Relaxed structures from a DFT study of C at the Σ19 (116)[1-10] symmetric tilt grain boundary in bcc Mo

They can include metastable forms and reference structures, such as a clean host or a free molecule. Learned potentials proposed many of the starting structures, and made any amorphous part.

A periodic cell (CMo108), relaxed in r2SCAN with the first 14 atoms held:
109
Lattice="4.4559 6.867 0 -4.4559 6.867 0 0 0 28.1963" pbc="T T T"
Mo 1.114 2.808 0.49
Mo -1.114 4.983 0.503
Mo 1.114 9.675 0.49
Mo -1.114 11.85 0.503
Mo -3.342 7.111 1.03
Mo 1.114 7.111 1.03
Mo -1.114 2.448 1.872
Mo -1.114 9.315 1.872
Mo -1.114 6.894 26.593
Mo 3.342 6.894 26.593
Mo 1.114 4.845 27.133
Mo 1.114 11.712 27.133
Mo -1.114 2.544 27.307
Mo -1.114 9.411 27.307
Mo 1.115 4.704 2.202
Mo 1.115 11.571 2.203
Mo -1.113 6.811 2.637
Mo 3.342 6.811 2.637
Mo 1.115 2.09 3.321
Mo 1.115 8.957 3.32
Mo -1.114 4.305 3.735
Mo -1.113 11.172 3.735
Mo -3.342 6.46 4.226
Mo 1.115 6.459 4.228
Mo -1.113 1.753 4.804
Mo -1.112 8.62 4.805
Mo 1.116 3.938 5.281
Mo 1.115 10.805 5.282
Mo -1.111 6.112 5.762
Mo 3.342 6.112 5.762
Mo -3.34 8.268 6.317
Mo 1.115 8.268 6.314
Mo -1.112 3.578 6.811
Mo -1.113 10.445 6.811
Mo -3.341 5.749 7.311
Mo 1.115 5.748 7.317
Mo -1.113 7.906 7.851
Mo 3.343 7.907 7.851
Mo 1.115 3.217 8.348
Mo 1.115 10.085 8.349
Mo -1.114 5.391 8.846
Mo 3.345 5.391 8.846
Mo -3.34 7.564 9.378
Mo 1.116 7.56 9.371
Mo -1.113 2.864 9.888
Mo -1.111 9.73 9.888
Mo 1.115 11.929 10.345
Mo 1.116 5.047 10.365
Mo -1.116 7.206 10.926
Mo 3.348 7.207 10.925
Mo 1.117 2.472 11.427
Mo 1.117 9.366 11.42
Mo -1.106 4.727 11.851
Mo -1.118 11.594 11.851
Mo -3.34 6.867 12.491
Mo 1.117 6.888 12.468
Mo -1.101 2.042 12.959
Mo -1.123 8.909 12.959
Mo 1.116 11.244 13.246
Mo 1.115 4.414 13.308
Mo 1.116 1.825 14.625
Mo -1.168 3.909 14.617
Mo 1.116 8.656 14.616
Mo -1.056 10.777 14.615
C 1.116 6.391 14.651
Mo -1.004 6.485 14.824
Mo 3.238 6.486 14.833
Mo 1.115 4.395 15.963
Mo 1.115 11.255 16
Mo -1.108 2.083 16.32
Mo -1.118 8.95 16.319
Mo -3.341 6.883 16.755
Mo 1.114 6.901 16.824
Mo -1.111 4.746 17.41
Mo -1.116 11.612 17.41
Mo 1.115 2.512 17.842
Mo 1.114 9.399 17.848
Mo -1.124 7.235 18.327
Mo 3.352 7.235 18.326
Mo 1.115 5.081 18.903
Mo 1.116 11.961 18.912
Mo -1.113 2.902 19.382
Mo -1.112 9.769 19.381
Mo -3.341 7.603 19.88
Mo 1.115 7.601 19.89
Mo -1.115 5.441 20.409
Mo 3.344 5.441 20.409
Mo 1.115 3.276 20.923
Mo 1.115 10.144 20.921
Mo -1.114 7.966 21.402
Mo 3.344 7.966 21.402
Mo -3.341 5.819 21.963
Mo 1.115 5.818 21.961
Mo -1.114 3.645 22.448
Mo -1.114 10.512 22.448
Mo -3.342 8.344 22.943
Mo 1.115 8.344 22.949
Mo -1.112 6.18 23.475
Mo 3.342 6.18 23.476
Mo 1.114 4.021 24
Mo 1.115 10.887 23.998
Mo -1.114 1.818 24.428
Mo -1.114 8.685 24.428
Mo -3.341 6.548 25.05
Mo 1.114 6.548 25.048
Mo -1.113 4.415 25.521
Mo -1.113 11.282 25.521
Mo 1.114 2.172 25.931
Mo 1.114 9.04 25.933

A periodic cell (CMo108), relaxed in r2SCAN with the first 14 atoms held:
109
Lattice="4.4559 6.867 0 -4.4559 6.867 0 0 0 28.1963" pbc="T T T"
Mo 1.114 2.808 0.49
Mo -1.114 4.983 0.503
Mo 1.114 9.675 0.49
Mo -1.114 11.85 0.503
Mo -3.342 7.111 1.03
Mo 1.114 7.111 1.03
Mo -1.114 2.448 1.872
Mo -1.114 9.315 1.872
Mo -1.114 6.894 26.593
Mo 3.342 6.894 26.593
Mo 1.114 4.845 27.133
Mo 1.114 11.712 27.133
Mo -1.114 2.544 27.307
Mo -1.114 9.411 27.307
Mo 1.114 4.703 2.199
Mo 1.115 11.57 2.198
Mo -1.114 6.81 2.636
Mo 3.342 6.808 2.637
Mo 1.114 2.085 3.317
Mo 1.114 8.953 3.317
Mo -1.114 4.302 3.732
Mo -1.114 11.169 3.733
Mo -3.342 6.455 4.225
Mo 1.115 6.455 4.224
Mo -1.113 1.746 4.802
Mo -1.113 8.612 4.8
Mo 1.115 3.932 5.275
Mo 1.114 10.799 5.275
Mo -1.113 6.103 5.759
Mo 3.342 6.103 5.76
Mo -3.343 8.257 6.31
Mo 1.115 8.257 6.309
Mo -1.113 3.568 6.806
Mo -1.114 10.433 6.808
Mo -3.342 5.739 7.305
Mo 1.114 5.738 7.305
Mo -1.113 7.895 7.841
Mo 3.342 7.893 7.852
Mo 1.114 3.204 8.339
Mo 1.114 10.071 8.339
Mo -1.113 5.378 8.832
Mo 3.342 5.377 8.836
Mo -3.344 7.543 9.373
Mo 1.117 7.542 9.373
Mo -1.113 2.846 9.879
Mo -1.114 9.702 9.882
Mo 1.116 5.039 10.332
Mo 1.113 11.905 10.331
Mo -1.113 7.189 10.912
Mo 3.342 7.186 10.948
Mo 1.119 2.466 11.41
Mo 1.111 9.332 11.41
Mo -1.114 4.712 11.83
Mo -1.114 11.547 11.821
Mo -3.34 6.852 12.495
Mo 1.113 6.853 12.496
Mo -1.114 2.079 12.956
Mo -1.114 8.875 12.993
Mo 1.137 4.359 13.232
Mo 1.092 11.226 13.232
Mo 3.344 6.525 14.318
Mo 1.125 1.853 14.57
Mo -1.113 4.024 14.573
Mo 1.104 8.723 14.571
Mo -1.114 10.803 14.617
Mo -1.114 6.576 15.069
Mo 1.082 4.332 15.975
Mo 1.145 11.199 15.975
Mo -1.114 2.088 16.277
Mo -1.113 8.942 16.303
C 3.342 6.808 16.393
Mo -3.401 6.883 16.708
Mo 1.172 6.883 16.707
Mo -1.114 11.682 17.332
Mo -1.114 4.778 17.397
Mo 1.106 2.547 17.843
Mo 1.121 9.414 17.843
Mo -1.114 7.262 18.316
Mo 3.342 7.304 18.483
Mo 1.115 5.122 18.908
Mo 1.115 11.989 18.908
Mo -1.113 2.944 19.381
Mo -1.114 9.795 19.367
Mo -3.326 7.628 19.882
Mo 1.099 7.628 19.882
Mo -1.114 5.47 20.406
Mo 3.342 5.454 20.411
Mo 1.116 3.3 20.917
Mo 1.113 10.168 20.917
Mo -1.114 7.994 21.403
Mo 3.341 7.998 21.438
Mo -3.341 5.842 21.964
Mo 1.114 5.843 21.963
Mo -1.114 3.669 22.448
Mo -1.114 10.532 22.448
Mo -3.34 8.363 22.943
Mo 1.114 8.363 22.944
Mo -1.113 6.198 23.476
Mo 3.343 6.195 23.477
Mo 1.114 4.036 23.997
Mo 1.115 10.903 23.997
Mo -1.114 1.832 24.438
Mo -1.114 8.701 24.428
Mo -3.342 6.559 25.052
Mo 1.115 6.559 25.052
Mo -1.113 4.425 25.522
Mo -1.113 11.29 25.523
Mo 1.116 2.183 25.93
Mo 1.113 9.049 25.931

A periodic cell (CMo107), relaxed in r2SCAN with the first 14 atoms held:
108
Lattice="4.4559 6.867 0 -4.4559 6.867 0 0 0 28.1963" pbc="T T T"
Mo 1.114 2.808 0.49
Mo -1.114 4.983 0.503
Mo 1.114 9.675 0.49
Mo -1.114 11.85 0.503
Mo -3.342 7.111 1.03
Mo 1.114 7.111 1.03
Mo -1.114 2.448 1.872
Mo -1.114 9.315 1.872
Mo -1.114 6.894 26.593
Mo 3.342 6.894 26.593
Mo 1.114 4.845 27.133
Mo 1.114 11.712 27.133
Mo -1.114 2.544 27.307
Mo -1.114 9.411 27.307
Mo 1.113 4.705 2.217
Mo 1.113 11.572 2.217
Mo -1.116 6.815 2.657
Mo 3.341 6.814 2.658
Mo 1.112 2.096 3.339
Mo 1.112 8.963 3.338
Mo -1.117 4.308 3.759
Mo -1.116 11.176 3.755
Mo -3.345 6.465 4.252
Mo 1.111 6.464 4.252
Mo -1.117 1.76 4.829
Mo -1.116 8.626 4.834
Mo 1.111 3.944 5.313
Mo 1.111 10.812 5.314
Mo -1.116 6.119 5.798
Mo 3.337 6.117 5.801
Mo -3.346 8.276 6.354
Mo 1.11 8.277 6.351
Mo -1.119 10.456 6.849
Mo -1.119 3.588 6.853
Mo -3.348 5.759 7.358
Mo 1.108 5.76 7.358
Mo -1.12 7.917 7.906
Mo 3.338 7.92 7.898
Mo 1.111 3.23 8.396
Mo 1.107 10.1 8.398
Mo -1.121 5.403 8.9
Mo 3.337 5.404 8.914
Mo -3.342 7.578 9.437
Mo 1.104 7.58 9.425
Mo -1.121 2.875 9.942
Mo -1.12 9.748 9.936
Mo 1.105 5.063 10.417
Mo 1.107 11.943 10.425
Mo -1.125 7.236 11.01
Mo 3.341 7.211 10.985
Mo 1.116 2.484 11.484
Mo 1.099 9.386 11.486
Mo -1.121 4.744 11.911
Mo -1.138 11.583 11.977
Mo 1.104 6.897 12.508
Mo -3.341 6.875 12.569
Mo -1.105 2.044 12.994
Mo -1.127 9.032 13.068
Mo 1.151 4.417 13.362
Mo 0.995 11.241 13.352
Mo 1.136 1.89 14.632
Mo -1.179 3.95 14.598
C 1.177 6.358 14.648
Mo 1.127 8.695 14.625
Mo 3.294 6.441 14.758
Mo -1 6.572 14.917
Mo 1.129 4.41 15.923
Mo 1.07 11.266 15.93
Mo -1.109 9.092 16.168
Mo -1.101 2.089 16.27
Mo -3.321 6.912 16.675
Mo 1.115 6.927 16.782
Mo -1.112 11.621 17.268
Mo -1.109 4.78 17.359
Mo 1.125 2.538 17.794
Mo 1.118 9.427 17.794
Mo -1.12 7.284 18.242
Mo 3.361 7.251 18.287
Mo 1.119 5.111 18.856
Mo 1.123 11.986 18.852
Mo -1.107 2.923 19.328
Mo -1.107 9.8 19.331
Mo -3.332 7.63 19.825
Mo 1.116 7.633 19.838
Mo 3.349 5.465 20.345
Mo -1.11 5.466 20.361
Mo 1.122 3.301 20.883
Mo 1.116 10.169 20.88
Mo -1.11 7.987 21.353
Mo 3.349 7.989 21.363
Mo -3.339 5.838 21.925
Mo 1.119 5.838 21.926
Mo -1.11 3.662 22.411
Mo -1.11 10.529 22.412
Mo -3.338 8.357 22.912
Mo 1.117 8.359 22.916
Mo -1.11 6.192 23.449
Mo 3.344 6.191 23.444
Mo 1.116 4.032 23.976
Mo 1.117 10.899 23.975
Mo -1.112 1.829 24.408
Mo -1.112 8.697 24.403
Mo -3.34 6.556 25.031
Mo 1.116 6.555 25.03
Mo -1.113 4.419 25.503
Mo -1.113 11.287 25.505
Mo 1.115 2.179 25.916
Mo 1.114 9.046 25.918

A periodic cell (CMo108), relaxed in r2SCAN with the first 14 atoms held:
109
Lattice="4.4559 6.867 0 -4.4559 6.867 0 0 0 28.1963" pbc="T T T"
Mo 1.114 2.808 0.49
Mo -1.114 4.983 0.503
Mo 1.114 9.675 0.49
Mo -1.114 11.85 0.503
Mo -3.342 7.111 1.03
Mo 1.114 7.111 1.03
Mo -1.114 2.448 1.872
Mo -1.114 9.315 1.872
Mo -1.114 6.894 26.593
Mo 3.342 6.894 26.593
Mo 1.114 4.845 27.133
Mo 1.114 11.712 27.133
Mo -1.114 2.544 27.307
Mo -1.114 9.411 27.307
Mo 1.115 4.706 2.188
Mo 1.115 11.573 2.188
Mo -1.114 6.81 2.622
Mo 3.342 6.811 2.623
Mo 1.114 2.088 3.304
Mo 1.114 8.956 3.304
Mo -1.114 4.307 3.719
Mo -1.114 11.176 3.714
Mo -3.343 6.46 4.206
Mo 1.114 6.46 4.206
Mo -1.114 1.751 4.786
Mo -1.114 8.618 4.782
Mo 1.113 3.939 5.254
Mo 1.116 10.806 5.254
Mo -1.114 6.109 5.735
Mo 3.342 6.111 5.737
Mo -3.342 8.267 6.28
Mo 1.114 8.268 6.28
Mo -1.114 3.576 6.782
Mo -1.114 10.449 6.764
Mo -3.343 5.749 7.276
Mo 1.114 5.749 7.276
Mo -1.115 7.905 7.805
Mo 3.341 7.904 7.824
Mo 1.11 3.218 8.308
Mo 1.117 10.086 8.308
Mo -1.114 5.383 8.8
Mo 3.341 5.391 8.807
Mo -3.345 7.558 9.32
Mo 1.117 7.559 9.32
Mo -1.114 9.746 9.784
Mo -1.114 2.859 9.86
Mo 1.113 5.051 10.303
Mo 1.113 11.917 10.303
Mo -1.114 7.181 10.833
Mo 3.342 7.194 10.911
Mo 1.082 2.486 11.363
Mo 1.146 9.353 11.364
Mo -1.114 4.716 11.828
Mo -1.115 11.592 11.827
Mo -3.361 6.868 12.415
Mo 1.131 6.869 12.414
Mo -1.115 8.976 12.643
Mo -1.115 2.021 13.011
Mo 1.128 4.375 13.222
Mo 1.099 11.242 13.222
Mo 1.167 1.798 14.574
Mo -1.113 3.971 14.583
C -1.113 8.538 14.61
Mo 1.063 8.665 14.576
Mo -1.114 10.756 14.625
Mo 3.342 6.55 15.103
Mo -1.114 6.541 15.288
Mo 1.117 4.35 15.997
Mo 1.111 11.216 15.997
Mo -1.114 2.095 16.306
Mo -1.113 9.023 16.6
Mo -3.348 6.867 16.788
Mo 1.12 6.867 16.789
Mo -1.114 4.727 17.432
Mo -1.114 11.626 17.435
Mo 1.092 2.527 17.899
Mo 1.136 9.395 17.9
Mo -1.114 7.21 18.427
Mo 3.341 7.238 18.353
Mo 1.117 5.077 18.941
Mo 1.112 11.945 18.941
Mo -1.113 2.903 19.416
Mo -1.113 9.784 19.471
Mo -3.347 7.597 19.91
Mo 1.12 7.597 19.91
Mo -1.114 5.438 20.448
Mo 3.342 5.448 20.441
Mo 1.112 3.277 20.951
Mo 1.117 10.144 20.951
Mo 3.342 7.972 21.438
Mo -1.114 7.972 21.451
Mo -3.342 5.822 21.988
Mo 1.115 5.822 21.988
Mo -1.114 3.65 22.478
Mo -1.114 10.52 22.489
Mo -3.342 8.344 22.967
Mo 1.115 8.344 22.967
Mo -1.113 6.18 23.498
Mo 3.342 6.181 23.495
Mo 1.115 4.022 24.015
Mo 1.115 10.889 24.015
Mo -1.114 1.819 24.447
Mo -1.114 8.686 24.449
Mo -3.341 6.551 25.062
Mo 1.115 6.551 25.062
Mo -1.113 4.42 25.535
Mo -1.113 11.287 25.538
Mo 1.114 2.176 25.94
Mo 1.114 9.042 25.941

A periodic cell (CMo107), relaxed in r2SCAN with the first 14 atoms held:
108
Lattice="4.4559 6.867 0 -4.4559 6.867 0 0 0 28.1963" pbc="T T T"
Mo 1.114 2.808 0.49
Mo -1.114 4.983 0.503
Mo 1.114 9.675 0.49
Mo -1.114 11.85 0.503
Mo -3.342 7.111 1.03
Mo 1.114 7.111 1.03
Mo -1.114 2.448 1.872
Mo -1.114 9.315 1.872
Mo -1.114 6.894 26.593
Mo 3.342 6.894 26.593
Mo 1.114 4.845 27.133
Mo 1.114 11.712 27.133
Mo -1.114 2.544 27.307
Mo -1.114 9.411 27.307
Mo 1.115 4.689 2.219
Mo 1.114 11.557 2.22
Mo -1.113 6.797 2.649
Mo 3.342 6.797 2.649
Mo 1.114 2.066 3.336
Mo 1.114 8.933 3.326
Mo -1.115 4.278 3.756
Mo -1.113 11.144 3.756
Mo -3.342 6.431 4.253
Mo 1.114 6.426 4.253
Mo -1.111 1.716 4.824
Mo -1.115 8.582 4.824
Mo 1.115 3.891 5.314
Mo 1.115 10.765 5.31
Mo -1.113 6.066 5.79
Mo 3.343 6.066 5.79
Mo 1.116 8.218 6.322
Mo -3.341 8.214 6.359
Mo -1.11 3.521 6.848
Mo -1.116 10.387 6.848
Mo -3.34 5.688 7.356
Mo 1.115 5.669 7.359
Mo -1.128 7.847 7.888
Mo 3.359 7.847 7.888
Mo 1.116 3.146 8.414
Mo 1.115 10.027 8.385
Mo -1.113 5.326 8.875
Mo 3.344 5.326 8.875
Mo 1.116 7.495 9.286
Mo -3.339 7.498 9.476
Mo -1.109 2.757 9.942
Mo -1.114 9.624 9.941
Mo 1.116 11.858 10.38
Mo 1.117 4.987 10.499
Mo -1.072 7.087 11.023
Mo 3.305 7.087 11.023
C 1.116 6.967 11.38
Mo 1.116 9.138 11.457
Mo 1.116 2.397 11.614
Mo -1.146 4.544 11.844
Mo -1.077 11.411 11.845
Mo -3.339 6.748 12.61
Mo -1.118 1.926 13.104
Mo -1.106 8.793 13.103
Mo 1.117 11.028 13.224
Mo 1.115 6.414 13.39
Mo -0.946 4.156 14.389
Mo -1.275 11.024 14.39
Mo 1.116 1.934 14.661
Mo 1.117 8.843 14.693
Mo -1.112 6.69 15.1
Mo 3.343 6.689 15.099
Mo 1.117 4.516 15.805
Mo 1.115 11.408 15.87
Mo -1.104 2.296 16.254
Mo -1.12 9.163 16.254
Mo -3.34 7.031 16.723
Mo 1.115 7.034 16.693
Mo -1.103 4.876 17.314
Mo -1.121 11.744 17.315
Mo 1.116 2.665 17.8
Mo 1.115 9.541 17.794
Mo -1.113 7.369 18.277
Mo 3.344 7.369 18.276
Mo -3.34 5.201 18.839
Mo 1.116 5.203 18.821
Mo -1.112 3.024 19.331
Mo -1.112 9.89 19.331
Mo -3.341 7.708 19.828
Mo 1.116 7.713 19.823
Mo -1.112 5.545 20.361
Mo 3.342 5.545 20.361
Mo 1.115 3.372 20.881
Mo 1.116 10.242 20.876
Mo -1.111 8.059 21.368
Mo 3.342 8.059 21.368
Mo -3.34 5.902 21.923
Mo 1.115 5.9 21.919
Mo -1.112 3.723 22.412
Mo -1.113 10.59 22.412
Mo -3.341 8.411 22.912
Mo 1.115 8.413 22.913
Mo -1.112 6.238 23.45
Mo 3.343 6.237 23.45
Mo 1.115 4.074 23.975
Mo 1.115 10.939 23.973
Mo -1.113 1.866 24.407
Mo -1.113 8.732 24.407
Mo -3.341 6.582 25.031
Mo 1.115 6.581 25.029
Mo -1.113 4.443 25.508
Mo -1.113 11.309 25.508
Mo 1.114 2.199 25.915
Mo 1.114 9.067 25.916

A periodic cell (Mo108), relaxed in r2SCAN with the first 14 atoms held:
108
Lattice="4.4559 6.867 0 -4.4559 6.867 0 0 0 28.1963" pbc="T T T"
Mo 1.114 2.808 0.49
Mo -1.114 4.983 0.503
Mo 1.114 9.675 0.49
Mo -1.114 11.85 0.503
Mo -3.342 7.111 1.03
Mo 1.114 7.111 1.03
Mo -1.114 2.448 1.872
Mo -1.114 9.315 1.872
Mo -1.114 6.894 26.593
Mo 3.342 6.894 26.593
Mo 1.114 4.845 27.133
Mo 1.114 11.712 27.133
Mo -1.114 2.544 27.307
Mo -1.114 9.411 27.307
Mo 1.115 4.681 2.207
Mo 1.114 11.547 2.207
Mo -1.114 6.784 2.635
Mo 3.343 6.784 2.636
Mo 1.115 2.044 3.319
Mo 1.114 8.908 3.318
Mo -1.115 4.256 3.739
Mo -1.113 11.123 3.739
Mo -3.342 6.401 4.231
Mo 1.114 6.401 4.232
Mo -1.114 8.543 4.799
Mo 3.344 8.544 4.799
Mo 1.115 3.853 5.285
Mo 1.115 10.719 5.285
Mo -1.112 6.022 5.759
Mo 3.341 6.022 5.759
Mo -3.341 8.157 6.325
Mo 1.115 8.16 6.321
Mo -1.114 3.467 6.809
Mo -1.112 10.334 6.81
Mo -3.341 5.629 7.315
Mo 1.115 5.628 7.313
Mo -1.111 7.779 7.85
Mo 3.342 7.779 7.85
Mo 1.115 3.077 8.351
Mo 1.115 9.941 8.357
Mo -1.112 5.257 8.815
Mo 3.341 5.257 8.814
Mo -3.34 7.388 9.394
Mo 1.116 7.397 9.383
Mo -1.121 2.675 9.884
Mo -1.103 9.541 9.883
Mo 1.116 4.905 10.326
Mo 1.115 11.749 10.315
Mo -1.11 7.017 10.968
Mo 3.341 7.017 10.968
Mo 1.115 2.217 11.393
Mo 1.116 9.062 11.463
Mo -1.114 4.516 11.738
Mo -1.111 11.382 11.737
Mo -3.341 6.677 12.598
Mo -1.135 1.911 13.063
Mo 1.115 4.025 13.08
Mo -1.091 8.776 13.065
Mo 1.115 10.978 13.124
Mo 1.114 6.58 13.483
Mo -1.093 4.29 14.484
Mo -1.134 11.158 14.483
Mo 1.115 1.977 14.668
Mo 1.115 8.934 14.726
Mo -1.104 6.799 15.165
Mo 3.332 6.799 15.164
Mo 1.115 4.613 15.889
Mo 1.115 11.5 15.894
Mo -1.104 2.385 16.283
Mo -1.124 9.252 16.283
Mo 1.114 7.113 16.74
Mo -3.342 7.105 16.771
Mo -1.11 4.946 17.378
Mo -1.118 11.813 17.378
Mo 1.114 2.737 17.819
Mo 1.114 9.614 17.829
Mo -1.115 7.438 18.315
Mo 3.343 7.438 18.315
Mo -3.342 5.264 18.881
Mo 1.114 5.267 18.87
Mo -1.113 3.08 19.364
Mo -1.114 9.947 19.363
Mo -3.342 7.767 19.866
Mo 1.114 7.766 19.86
Mo -1.114 5.599 20.397
Mo 3.343 5.599 20.397
Mo 1.114 3.421 20.904
Mo 1.114 10.29 20.908
Mo -1.112 8.106 21.396
Mo 3.341 8.106 21.396
Mo -3.342 5.945 21.948
Mo 1.114 5.944 21.946
Mo -1.113 3.762 22.435
Mo -1.114 10.629 22.435
Mo -3.341 8.448 22.934
Mo 1.115 8.448 22.932
Mo -1.113 6.27 23.47
Mo 3.343 6.27 23.47
Mo 1.115 4.101 23.99
Mo 1.115 10.968 23.991
Mo -1.113 1.89 24.42
Mo -1.114 8.757 24.42
Mo -3.342 6.6 25.046
Mo 1.114 6.6 25.045
Mo -1.114 4.458 25.519
Mo -1.114 11.324 25.52
Mo 1.114 2.214 25.925
Mo 1.114 9.081 25.924

A periodic cell (CMo108), relaxed in r2SCAN with the first 14 atoms held:
109
Lattice="4.4559 6.867 0 -4.4559 6.867 0 0 0 28.1963" pbc="T T T"
Mo 1.114 2.808 0.49
Mo -1.114 4.983 0.503
Mo 1.114 9.675 0.49
Mo -1.114 11.85 0.503
Mo -3.342 7.111 1.03
Mo 1.114 7.111 1.03
Mo -1.114 2.448 1.872
Mo -1.114 9.315 1.872
Mo -1.114 6.894 26.593
Mo 3.342 6.894 26.593
Mo 1.114 4.845 27.133
Mo 1.114 11.712 27.133
Mo -1.114 2.544 27.307
Mo -1.114 9.411 27.307
Mo 1.114 4.697 2.184
Mo 1.115 11.563 2.186
Mo -1.115 6.796 2.622
Mo 3.341 6.795 2.622
Mo 1.114 2.061 3.297
Mo 1.114 8.928 3.299
Mo -1.115 4.279 3.719
Mo -1.114 11.146 3.718
Mo -3.343 6.425 4.203
Mo 1.113 6.427 4.205
Mo -1.113 8.576 4.779
Mo 3.342 8.575 4.779
Mo 1.114 3.899 5.235
Mo 1.115 10.76 5.247
Mo -1.113 6.06 5.732
Mo 3.341 6.06 5.732
Mo -3.342 8.209 6.269
Mo 1.114 8.21 6.282
Mo -1.117 3.513 6.776
Mo -1.111 10.379 6.775
Mo -3.342 5.674 7.268
Mo 1.114 5.684 7.273
Mo -1.108 7.827 7.813
Mo 3.337 7.827 7.813
Mo 1.114 3.152 8.247
Mo 1.114 10 8.307
Mo -1.112 5.302 8.793
Mo 3.34 5.302 8.792
Mo -3.341 7.437 9.279
Mo 1.115 7.463 9.351
Mo -1.139 2.759 9.83
Mo -1.087 9.626 9.831
Mo 1.115 4.988 10.291
Mo 1.115 11.815 10.293
Mo -1.107 7.086 10.909
Mo 3.337 7.086 10.907
Mo 1.114 2.406 11.106
Mo 1.115 9.195 11.415
Mo -1.117 4.58 11.773
Mo -1.11 11.447 11.773
Mo -3.341 6.745 12.368
Mo 1.115 6.755 12.523
Mo -1.066 1.926 13.098
C 1.114 1.884 13.057
Mo 1.114 4.091 13.143
Mo -1.162 8.793 13.1
Mo 1.114 11.071 13.189
Mo -1.104 4.153 14.583
Mo 1.115 8.794 14.629
Mo -1.122 11.02 14.584
Mo 1.115 1.908 15.043
Mo -1.101 6.687 15.245
Mo 3.33 6.688 15.245
Mo 1.115 4.502 15.959
Mo 1.115 11.351 15.969
Mo -1.14 2.253 16.368
Mo -1.086 9.12 16.368
Mo 1.115 6.989 16.786
Mo -3.341 6.961 16.887
Mo -1.109 4.841 17.454
Mo -1.118 11.708 17.454
Mo 1.113 2.651 17.942
Mo 1.114 9.502 17.873
Mo -1.109 7.341 18.392
Mo 3.337 7.341 18.392
Mo -3.341 5.17 18.945
Mo 1.114 5.177 18.937
Mo -1.116 2.994 19.425
Mo -1.11 9.861 19.424
Mo -3.341 7.684 19.927
Mo 1.115 7.683 19.906
Mo -1.113 5.524 20.452
Mo 3.341 5.524 20.452
Mo 1.115 3.356 20.966
Mo 1.114 10.218 20.95
Mo -1.113 8.041 21.446
Mo 3.341 8.041 21.445
Mo -3.342 5.884 21.991
Mo 1.114 5.885 21.988
Mo -1.115 3.708 22.476
Mo -1.112 10.574 22.476
Mo -3.341 8.397 22.97
Mo 1.115 8.397 22.966
Mo -1.113 6.227 23.5
Mo 3.343 6.227 23.5
Mo 1.115 4.065 24.019
Mo 1.115 10.93 24.015
Mo -1.114 1.855 24.446
Mo -1.113 8.723 24.446
Mo -3.341 6.576 25.066
Mo 1.114 6.577 25.064
Mo -1.114 4.44 25.537
Mo -1.114 11.307 25.537
Mo 1.114 2.196 25.941
Mo 1.113 9.064 25.939

A periodic cell (CMo108), relaxed in r2SCAN with the first 14 atoms held:
109
Lattice="4.4559 6.867 0 -4.4559 6.867 0 0 0 28.1963" pbc="T T T"
Mo 1.114 2.808 0.49
Mo -1.114 4.983 0.503
Mo 1.114 9.675 0.49
Mo -1.114 11.85 0.503
Mo -3.342 7.111 1.03
Mo 1.114 7.111 1.03
Mo -1.114 2.448 1.872
Mo -1.114 9.315 1.872
Mo -1.114 6.894 26.593
Mo 3.342 6.894 26.593
Mo 1.114 4.845 27.133
Mo 1.114 11.712 27.133
Mo -1.114 2.544 27.307
Mo -1.114 9.411 27.307
Mo 1.112 4.703 2.2
Mo 1.112 11.571 2.199
Mo -1.117 6.81 2.636
Mo 3.339 6.809 2.636
Mo 1.112 2.087 3.32
Mo 1.111 8.954 3.316
Mo -1.118 4.303 3.733
Mo -1.118 11.171 3.732
Mo -3.346 6.457 4.225
Mo 1.109 6.457 4.224
Mo -1.118 1.748 4.801
Mo -1.119 8.615 4.802
Mo 1.107 3.933 5.278
Mo 1.109 10.801 5.276
Mo -1.121 6.106 5.758
Mo 3.335 6.105 5.759
Mo -3.351 8.259 6.319
Mo 1.107 8.261 6.306
Mo -1.121 3.571 6.809
Mo -1.121 10.439 6.806
Mo -3.349 5.742 7.308
Mo 1.108 5.743 7.304
Mo -1.125 7.9 7.846
Mo 3.334 7.901 7.848
Mo 1.106 3.208 8.347
Mo 1.103 10.076 8.338
Mo -1.127 5.382 8.831
Mo 3.334 5.384 8.837
Mo 1.103 7.553 9.349
Mo -3.352 7.543 9.398
Mo -1.118 2.844 9.893
Mo -1.127 9.713 9.879
Mo 1.098 5.041 10.319
Mo 1.103 11.909 10.33
Mo -1.149 7.198 10.921
Mo 3.333 7.193 10.923
Mo 1.113 2.464 11.434
Mo 1.104 9.341 11.395
Mo -1.129 4.725 11.822
Mo -1.119 11.575 11.833
Mo 1.062 6.879 12.415
Mo -3.417 6.852 12.645
Mo -1.101 2.022 13.013
Mo -1.084 8.939 12.974
Mo 1.117 4.376 13.222
Mo 1.172 11.179 13.208
C -0.155 0.686 14.618
Mo 1.329 2.048 14.644
Mo -1.073 4.048 14.607
Mo 2.588 6.516 14.624
Mo 1.1 8.764 14.611
Mo -1.013 10.954 14.613
Mo -0.976 6.587 15.052
Mo 1.126 4.398 16.026
Mo 1.196 11.254 16.005
Mo -1.087 2.052 16.237
Mo -1.066 9.027 16.323
Mo -3.354 6.907 16.651
Mo 1.085 6.917 16.843
Mo -1.114 4.764 17.434
Mo -1.095 11.643 17.415
Mo 1.122 2.535 17.84
Mo 1.13 9.421 17.857
Mo -1.128 7.262 18.328
Mo 3.346 7.257 18.349
Mo 1.114 5.1 18.939
Mo 1.119 11.98 18.917
Mo -1.106 2.913 19.367
Mo -1.108 9.79 19.386
Mo -3.337 7.614 19.861
Mo 1.117 7.627 19.905
Mo -1.111 5.46 20.414
Mo 3.348 5.462 20.416
Mo 1.12 3.293 20.925
Mo 1.117 10.162 20.925
Mo -1.111 7.982 21.405
Mo 3.346 7.985 21.407
Mo -3.338 5.834 21.965
Mo 1.12 5.834 21.97
Mo -1.111 3.658 22.445
Mo -1.109 10.526 22.45
Mo -3.339 8.352 22.94
Mo 1.116 8.356 22.952
Mo -1.111 6.189 23.478
Mo 3.345 6.189 23.478
Mo 1.115 4.029 24
Mo 1.117 10.898 24
Mo -1.11 1.826 24.43
Mo -1.113 8.694 24.429
Mo -3.339 6.555 25.049
Mo 1.115 6.556 25.051
Mo -1.111 4.419 25.522
Mo -1.112 11.288 25.523
Mo 1.114 2.178 25.931
Mo 1.115 9.047 25.934
